Relaxed structures from a DFT study of TiCl4 adsorbed on bare GaN(10-10)

They can include metastable forms and reference structures, such as a clean host or a free molecule. Learned potentials proposed many of the starting structures, and made any amorphous part.

A slab (Cl4Ga48N48Ti), relaxed in r2SCAN+rVV10 with the first 48 atoms held:
101
Lattice="10.8451 0 0 -4.9375 9.0948 0 0 0 30" pbc="T T F"
N 8.517 0.959 5
N 0.464 2.475 5
N 3.256 3.991 5
N 6.048 5.507 5
N -2.005 7.022 5
N 0.787 8.538 5
Ga 1.319 0.9 5.248
Ga 4.111 2.416 5.248
Ga 6.903 3.932 5.249
Ga -1.15 5.448 5.248
Ga 1.642 6.963 5.248
Ga 4.434 8.479 5.248
Ga 6.825 0.746 5.797
Ga -1.228 2.262 5.797
Ga 1.564 3.777 5.797
Ga 4.356 5.293 5.797
Ga -3.697 6.809 5.797
Ga -0.904 8.325 5.797
N 3.105 0.939 5.881
N 5.897 2.455 5.882
N -2.155 3.97 5.882
N 0.637 5.486 5.881
N 3.429 7.002 5.881
N -4.624 8.518 5.881
N 7.118 0.207 7.729
N -0.935 1.723 7.729
N 1.857 3.238 7.729
N 4.649 4.754 7.729
N -3.404 6.27 7.729
N -0.612 7.786 7.729
Ga -0.011 0.02 7.779
Ga 2.781 1.536 7.779
Ga 5.574 3.052 7.779
Ga -2.48 4.567 7.779
Ga 0.313 6.083 7.779
Ga 3.105 7.599 7.779
N 1.699 0.199 8.649
Ga 8.215 1.515 8.622
N 4.491 1.715 8.649
Ga 0.163 3.03 8.622
N 7.283 3.232 8.65
Ga 2.955 4.546 8.622
N -0.769 4.747 8.649
Ga 5.747 6.062 8.622
N 2.023 6.262 8.649
Ga -2.306 7.577 8.622
N 4.815 7.778 8.649
Ga 0.486 9.093 8.622
Ga 1.372 0.754 10.476
N 8.523 0.969 10.483
Ga 4.197 2.295 10.473
N 0.456 2.469 10.475
Ga 6.969 3.778 10.531
N 3.256 3.995 10.472
Ga -1.093 5.301 10.507
N 6.056 5.507 10.495
Ga 1.729 6.83 10.504
N -2.006 7.025 10.486
Ga 4.518 8.347 10.52
N 0.797 8.539 10.462
N 3.114 0.933 11.313
Ga 1.515 3.842 11.317
Ga 6.805 0.767 11.359
Ga -1.24 2.294 11.395
N 8.66 3.987 11.413
Ga 4.342 5.323 11.355
N 0.605 5.533 11.369
Ga -3.698 6.842 11.383
N 3.429 7.029 11.403
Ga -0.877 8.319 11.379
N -4.617 8.558 11.439
N 5.84 2.463 11.456
Ga 2.75 1.546 13.046
N 1.861 3.232 13.141
N 7.117 0.207 13.189
N -0.574 7.798 13.241
N -0.906 1.707 13.29
N 4.663 4.69 13.273
Ga 0.307 6.043 13.31
N -3.385 6.257 13.277
Ga 3.122 7.591 13.335
Ga 0.008 0.005 13.358
Ga 5.566 2.98 13.384
Ga 8.377 4.51 13.353
Ga 2.854 4.686 13.844
Ga 8.143 1.619 13.933
Ga 5.67 6.183 13.899
Ga -2.294 7.612 14.045
Ga 0.132 3.15 14.06
N -0.778 4.743 14.106
N 2.019 6.258 14.061
N 4.835 7.773 14.123
N 1.787 0.269 14.151
N 7.255 3.194 14.151
Ga 0.55 9.061 14.185
N 4.286 1.625 14.313
Ti 2.977 1.037 15.608
Cl 1.115 2.545 16.099
Cl 1.406 8.911 16.186
Cl -1.872 7.765 16.294
Cl 3.672 1.601 17.643
